Relaxed structures: I23 Bi12GeO20(110) on I-43d Bi4Ge3O12(110)

1 cell of Bi12GeO20(110) on 1 of Bi4Ge3O12(110), with [1-1-1] along [1-1-1]; the film is strained by +3.5% and +3.5% in the plane and −2.2% along its normal. The learned potential PET-MAD placed the film on the substrate, for up to three pairs of terminations. DFT then relaxed up to 6 Å on each side of the interface, with the rest of the substrate held and the rest of the film rigid, and the same atoms of each slab alone.

The interface (56 Bi, 18 Ge and 120 O atoms), relaxed in r2SCAN+rVV10:
194
Lattice="9.0655 0 0 -3.0218 8.5471 0 0 0 53.76" pbc="T T F"
O -1.287 8.081 7.348
Bi 5.073 5.189 7.374
O -0.347 1.881 7.594
O 3.769 3.574 7.572
O 3.972 7.096 7.859
Bi 0.608 7.351 7.981
O 4.489 0.717 8.247
Ge -0.754 3.341 8.305
O 6.662 3.804 8.332
Ge 3.784 2.236 8.715
O 0.282 4.64 8.697
Bi 0.719 0.427 8.903
O 2.104 2.038 9.212
O 4.859 5.429 9.488
Ge 3.72 6.842 9.578
O -0.496 7.616 9.832
O 2.05 6.434 9.851
O 4.614 2.66 10.229
Bi 1.54 4.257 10.492
O -0.164 2.74 10.742
Bi 6.154 4.168 10.746
O 4.165 7.857 10.925
Ge -0.712 6.901 11.414
O 6.664 6.498 11.6
Bi 5.021 0.708 11.682
O 0.082 5.369 11.692
O 6.562 2.21 12.084
O 4.602 4.797 12.115
Ge -0.755 2.137 12.299
O -0.094 8.079 12.54
O -0.094 0.56 12.7
O 2.07 4.037 12.94
Bi 5.039 7.126 12.909
O 3.974 1.998 13.109
Ge 3.777 3.739 13.225
O 2.927 8.455 13.51
O -0.559 3.107 13.75
Bi 2.017 0.704 14.15
Bi 0.507 4.978 14.15
O -2.07 7.381 14.55
O 4.438 4.181 14.79
Ge 2.266 8.013 15.075
O 2.463 6.272 15.191
Bi 6.55 2.853 15.39
O 0.559 8.31 15.36
O -1.605 4.833 15.601
O 1.416 3.806 15.76
Ge -2.266 6.41 16
O 6.138 0.467 16.241
O 5.092 6.508 16.4
O 1.605 1.161 16.641
Bi 3.528 4.99 16.61
O 8.114 2.276 16.81
Ge 0.755 2.671 16.926
O 5.485 3.441 17.211
O -1.417 6.919 17.451
Bi 3.013 0 17.851
Bi 7.546 0 17.851
O 3.116 6.919 18.251
O 0.952 3.441 18.491
Ge 5.288 2.671 18.776
O 3.581 2.276 18.892
O 6.138 1.161 19.061
Bi -1.004 4.99 19.091
O 0.559 6.508 19.302
O 1.605 0.467 19.461
Ge 2.265 6.429 19.704
O 5.916 3.88 19.865
O 2.899 4.826 20.067
Bi 2.009 2.825 20.302
O 5.098 8.255 20.459
O -1.974 6.292 20.571
Ge -2.255 8.02 20.644
O -0.1 4.112 20.854
O 2.528 7.323 21.196
Bi 4.918 4.995 21.418
Bi 6.593 0.62 21.782
O 3.948 3.11 21.904
O -1.601 8.508 22.212
Ge -0.811 3.752 22.41
O 6.504 3.94 22.571
Bi 0.382 7.112 22.672
O -0.502 2.071 22.756
O 4.425 0.588 23.044
Ge 3.935 2.24 23.437
O -0.243 4.962 23.535
O 4.32 8.089 23.542
O 4.293 5.272 23.835
O 2.279 2.299 24.032
Bi 0.805 0.772 24.149
O 1.846 6.651 24.323
Ge 3.597 6.769 24.437
O -0.599 7.706 24.495
O 5.104 2.693 24.691
Bi 6.115 4.549 24.813
Bi 0.781 4.545 25.689
Bi 0.819 8.225 25.974
O 3.893 6.792 26.173
O -1.021 3.497 26.353
O 2.019 0.616 26.611
O 0.426 6.356 26.937
O 5.479 4.393 26.97
O 2.278 3.889 27.148
Bi 6.559 2.256 27.302
Bi 3.809 5.302 27.757
O 8.234 0.998 28.087
Bi -1.607 6.594 28.207
Bi 1.908 1.858 28.275
O 4.033 2.039 28.504
O 6.559 3.028 29.296
O 5.384 6.877 29.271
O -0.89 8.299 29.261
Ge 4.729 8.523 29.428
O 2.981 8.426 29.632
O -0.864 5.547 29.862
Bi 4.812 2.123 30.415
Bi -0.614 3.466 30.365
Bi 1.865 6.484 30.58
O 4.094 4.197 30.823
O 8.442 0.683 30.899
O 2.376 1.927 31.105
Bi -1.258 8.502 31.421
Bi 5.418 5.609 31.605
O 0.888 7.888 31.737
O 7.095 3.514 31.944
O 1.052 4.728 31.91
O 3.508 6.719 32.016
Bi 6.822 0.278 32.711
Bi 2.368 3.429 32.844
O 0.48 2.445 33.533
O 5.326 4.763 33.617
O 5.463 8.018 33.643
O 2.46 0.368 33.812
Bi -1.194 3.881 33.954
Bi 0.728 7.098 34.129
O 2.417 8.302 34.466
O 6.92 2.147 34.648
O 2.203 4.967 34.829
Bi 0.759 0.741 34.961
Bi 4.807 2.149 35.209
Bi 4.844 6.016 35.208
O -2.127 6.616 35.466
O 2.202 2.415 36.209
O -0.114 4.056 36.341
Ge 1.659 4.103 36.275
O 5.217 4.098 36.253
O 0.462 7.459 36.294
O 5.287 1.374 37.084
Bi -1.241 6.423 37.342
Bi 2.391 7.747 37.345
Bi 7.852 2.135 37.589
O 2.288 4.899 37.725
O -1.952 8.413 37.908
O 5.359 6.225 38.085
Bi 4.786 4.229 38.417
Bi 2.396 1.336 38.601
O 6.932 3.614 38.733
O 7.096 0.455 38.906
O 1.051 7.788 38.94
O 0.486 2.446 39.012
Bi 0.778 4.552 39.707
Bi 5.39 7.703 39.84
O 3.502 6.718 40.529
O 2.305 0.489 40.613
O 2.441 3.744 40.64
O 5.482 4.641 40.808
Bi 1.828 8.155 40.95
Bi 6.771 2.824 41.126
O -0.649 4.109 41.418
O 0.891 6.419 41.665
O 8.258 0.61 41.756
Bi 3.751 4.997 41.93
Bi -1.232 6.415 42.145
Bi 1.85 1.741 42.236
O 3.954 2.177 42.464
O 6.504 3.103 43.245
O 5.203 6.68 43.294
O -0.865 8.382 43.304
Ge 4.787 8.451 43.309
O 3.019 8.5 43.429
O -1.063 5.7 44.077
Bi 4.957 2.009 44.324
O 8.643 0.695 44.606
Bi -0.792 3.612 44.612
O 4.177 4.129 44.74
Bi 1.787 6.653 44.679
O 2.383 2.107 45.139
Bi 1.78 0.112 45.394
Bi 5.512 5.735 45.362
O 1.017 4.76 45.672
O 0.841 8.132 45.721
O 6.713 3.953 45.92
O 3.37 6.148 46.108
Bi 2.757 3.941 46.394

The strained slab of I23 Bi12GeO20(110) alone (36 Bi, 3 Ge and 60 O atoms), relaxed in r2SCAN+rVV10:
99
Lattice="9.0655 0 0 -3.0218 8.5471 0 0 0 33.6" pbc="T T F"
Bi 1.136 5.098 6.701
O 3.021 6.389 6.968
O 2.86 0.268 7.176
O 2.482 3.716 7.384
O 5.736 4.713 7.385
Bi 6.916 2.91 7.696
Bi 1.919 8.281 7.724
O -0.47 4.134 7.958
Bi 4.016 5.083 8.409
O 0.854 6.499 8.361
O 8.194 1.021 8.467
Bi 2.019 1.639 8.467
Bi -1.421 6.528 8.742
O 4.074 2.094 9
O 5.332 6.856 9.621
O 6.529 3.158 9.78
O -0.909 8.346 9.827
O 2.894 8.329 9.788
Ge 4.71 8.511 9.764
O -0.934 5.636 10.6
Bi -0.631 3.513 10.843
Bi 4.798 2.159 10.932
Bi 1.802 6.381 11.141
O 8.255 0.612 11.317
O 4.091 4.156 11.419
O 2.433 1.933 11.641
Bi -1.254 8.505 11.941
Bi 5.422 5.612 12.125
O 0.892 7.891 12.257
O 1.056 4.731 12.43
O 7.099 3.517 12.464
O 3.512 6.722 12.535
Bi 6.826 0.281 13.23
Bi 2.372 3.432 13.364
O 0.484 2.448 14.053
O 5.33 4.765 14.136
O 5.467 8.021 14.163
O 2.464 0.37 14.332
Bi -1.189 3.884 14.474
Bi 0.732 7.101 14.649
O 2.421 8.305 14.986
O 6.925 2.149 15.167
O 2.208 4.969 15.349
Bi 0.763 0.744 15.48
Bi 4.811 2.152 15.729
Bi 4.848 6.019 15.728
O -2.123 6.618 15.986
O 2.206 2.418 16.729
Ge 1.663 4.106 16.794
O 5.221 4.1 16.773
O 0.466 7.462 16.814
O -0.11 4.059 16.86
O 5.291 1.376 17.604
Bi -1.236 6.425 17.862
Bi 2.395 7.75 17.865
Bi 7.856 2.137 18.108
O 2.293 4.902 18.245
O -1.948 8.416 18.428
O 5.363 6.227 18.605
Bi 4.79 4.231 18.937
Bi 2.401 1.338 19.121
O 6.936 3.617 19.253
O 7.1 0.457 19.426
O 0.49 2.449 19.532
O 1.055 7.79 19.46
Bi 0.783 4.554 20.227
Bi 5.394 7.706 20.36
O 3.506 6.721 21.049
O 2.309 0.492 21.133
O 2.445 3.747 21.16
O 5.486 4.644 21.328
Bi 1.832 8.158 21.47
Bi 6.776 2.827 21.645
O -0.645 4.111 21.938
O 0.895 6.422 22.184
O 8.263 0.613 22.276
Bi 3.755 5 22.45
Bi -1.228 6.417 22.665
Bi 1.854 1.744 22.755
O 3.958 2.179 22.984
O 6.508 3.106 23.765
O 5.207 6.682 23.814
O -0.861 8.385 23.824
Ge 4.791 8.454 23.829
O 3.023 8.503 23.949
O -1.059 5.703 24.597
Bi 4.961 2.011 24.844
O 8.647 0.698 25.126
Bi -0.787 3.614 25.132
Bi 1.791 6.656 25.199
O 4.181 4.131 25.259
O 2.387 2.11 25.659
Bi 1.784 0.115 25.913
Bi 5.516 5.738 25.882
O 1.021 4.763 26.191
O 0.846 8.134 26.241
O 6.717 3.956 26.439
O 3.374 6.151 26.628
Bi 2.761 3.944 26.914

The interface (56 Bi, 18 Ge and 120 O atoms), relaxed in r2SCAN+rVV10:
194
Lattice="9.0655 0 0 -3.0218 8.5471 0 0 0 53.76" pbc="T T F"
O -0.522 5.05 7.159
Bi 6.123 1.476 7.699
O 4.325 2.734 7.672
O -0.042 2.118 8.044
Ge -0.662 3.753 8.267
Bi 0.481 6.662 8.59
O 6.802 3.193 8.838
O 4.332 8.471 8.976
O 4.68 0.608 9.094
Ge 3.792 2.171 9.22
O 2.119 2.22 9.64
O 0.114 4.721 9.594
O 5.021 5.793 9.7
Bi 0.384 0.941 9.755
O 2.286 6.306 9.761
Ge 3.891 7.072 9.964
O -0.602 7.506 10.253
O 4.424 2.897 10.696
Bi 5.996 4.375 10.925
Bi 1.683 4.272 11.08
O 0.12 2.567 11.336
O 3.914 7.711 11.617
Ge -0.724 6.911 11.915
Bi 5.073 0.734 12.209
O 0.231 5.469 12.237
O 6.667 6.494 12.15
O 6.624 2.236 12.405
O 4.579 4.805 12.607
Ge -0.755 2.137 12.823
O -0.094 8.079 13.063
O -0.094 0.56 13.223
Bi 5.039 7.126 13.432
O 2.07 4.037 13.463
O 3.974 1.998 13.632
Ge 3.777 3.739 13.748
O 2.927 8.455 14.033
O -0.559 3.107 14.273
Bi 2.017 0.704 14.673
Bi 0.507 4.978 14.673
O -2.07 7.381 15.073
O 4.438 4.181 15.313
Ge 2.266 8.013 15.598
O 2.463 6.272 15.714
Bi 6.55 2.853 15.914
O 0.559 8.31 15.883
O -1.605 4.833 16.124
O 1.416 3.806 16.283
Ge -2.266 6.41 16.523
O 6.138 0.467 16.764
O 5.092 6.508 16.923
Bi 3.528 4.99 17.134
O 1.605 1.161 17.164
O 8.114 2.276 17.333
Ge 0.755 2.671 17.449
O 5.485 3.441 17.734
O -1.417 6.919 17.974
Bi 3.013 0 18.374
Bi 7.546 0 18.374
O 3.116 6.919 18.774
O 0.952 3.441 19.014
Ge 5.288 2.671 19.299
O 3.581 2.276 19.415
O 6.138 1.161 19.584
Bi -1.004 4.99 19.615
O 0.559 6.508 19.825
O 1.605 0.467 19.984
Ge 2.266 6.383 20.188
O 5.887 3.812 20.496
O 2.933 4.817 20.532
Bi 2.021 2.867 20.831
O 5.131 8.28 20.881
O -2.032 6.276 21.027
Ge -2.224 8.019 21.195
O -0.144 4.081 21.38
O 2.454 7.355 21.648
Bi 5.065 5.067 22.044
Bi 6.67 0.709 22.138
O 3.72 3.45 22.683
O -1.632 8.435 22.786
O 4.368 0.781 23.045
Ge -0.782 3.962 23.023
Bi 0.609 7.262 23.007
O 6.581 4.294 23.286
O -0.714 2.228 23.397
O 4.358 7.881 23.651
Ge 3.79 2.192 23.913
O 0.189 5.028 23.998
O 2.189 2.016 24.603
Bi 0.358 0.839 24.742
O 1.756 7.201 24.811
Ge 3.463 7.67 25.19
O 4.762 2.642 25.277
Bi 2.269 4.706 25.391
O 6.877 0.641 25.956
O 3.864 6.158 25.979
Bi 6.916 3.234 26.095
O -0.189 2.331 26.665
O -2.747 7.781 26.703
O 0.825 5.13 26.837
O 2.794 3.343 27.177
Bi -0.757 6.699 27.154
Bi 4.109 1.43 27.287
O 7.145 5.017 27.605
O 5.785 2.625 27.794
Bi 8.175 0.288 28.058
O 2.421 8.115 28.092
Bi 0.989 3.414 28.226
Bi 4.819 5.114 28.409
O 1.193 1.06 28.651
O 0.057 6.926 29.22
O 3.718 1.833 29.439
O 2.565 5.412 29.362
O 5.364 6.976 29.377
Ge 1.885 7.051 29.357
O 5.497 4.281 30.262
Bi 2.028 0.814 30.519
Bi 5.621 2.099 30.483
Bi -1.1 4.991 30.769
O 2.317 7.777 30.909
O 1.281 2.766 31.085
O 8.644 0.558 31.287
Bi 4.983 7.141 31.572
Bi 2.593 4.248 31.756
O -1.937 6.527 31.888
O 4.27 2.153 32.095
O 7.293 3.367 32.061
O 0.683 5.358 32.167
Bi 0.975 7.464 32.862
Bi -0.457 2.069 32.995
O 6.72 1.084 33.684
O 2.501 3.402 33.768
O 2.638 6.657 33.795
O 5.679 7.554 33.963
Bi 5.047 2.521 34.105
Bi 6.968 5.737 34.28
O -0.408 6.941 34.617
O 4.096 0.786 34.799
O -0.622 3.606 34.98
Bi 3.977 7.927 35.112
Bi 1.982 0.788 35.361
Bi 2.019 4.655 35.359
O 4.113 5.255 35.617
O 8.443 1.054 36.36
O 2.392 2.737 36.404
Ge 7.899 2.742 36.426
O 6.703 6.098 36.446
O 6.126 2.695 36.492
O 2.462 0.013 37.236
Bi 5 5.062 37.493
Bi -0.434 6.386 37.496
Bi 5.027 0.773 37.74
O -0.536 3.538 37.876
O 4.289 7.052 38.059
O 2.534 4.864 38.236
Bi 1.961 2.868 38.569
Bi 5.615 8.522 38.753
O 4.107 2.253 38.885
O -1.774 6.427 39.092
O 1.249 7.641 39.057
O 6.726 1.085 39.163
Bi 7.019 3.191 39.858
Bi 2.565 6.342 39.992
O 0.676 5.358 40.681
O -0.384 2.384 40.791
O 5.523 7.675 40.764
O 2.657 3.28 40.96
Bi -0.997 6.794 41.102
Bi 3.946 1.463 41.277
O 5.592 2.748 41.57
O 7.131 5.058 41.816
O 2.412 7.796 41.908
Bi 0.925 3.636 42.081
Bi 5.009 5.054 42.297
Bi 8.09 0.38 42.387
O 1.13 0.816 42.616
O 3.679 1.742 43.397
O 2.378 5.319 43.445
O 5.375 7.021 43.455
Ge 1.962 7.09 43.46
O 0.194 7.139 43.58
O 5.178 4.339 44.228
Bi 2.132 0.648 44.475
Bi 5.449 2.251 44.763
Bi -1.038 5.292 44.831
O 2.796 7.881 44.757
O 1.352 2.768 44.891
O 8.624 0.746 45.29
Bi 2.687 4.374 45.514
Bi 4.998 7.298 45.545
O 7.258 3.399 45.823
O -1.984 6.771 45.872
O 3.888 2.592 46.071
O 0.545 4.787 46.26
Bi -0.068 2.58 46.545
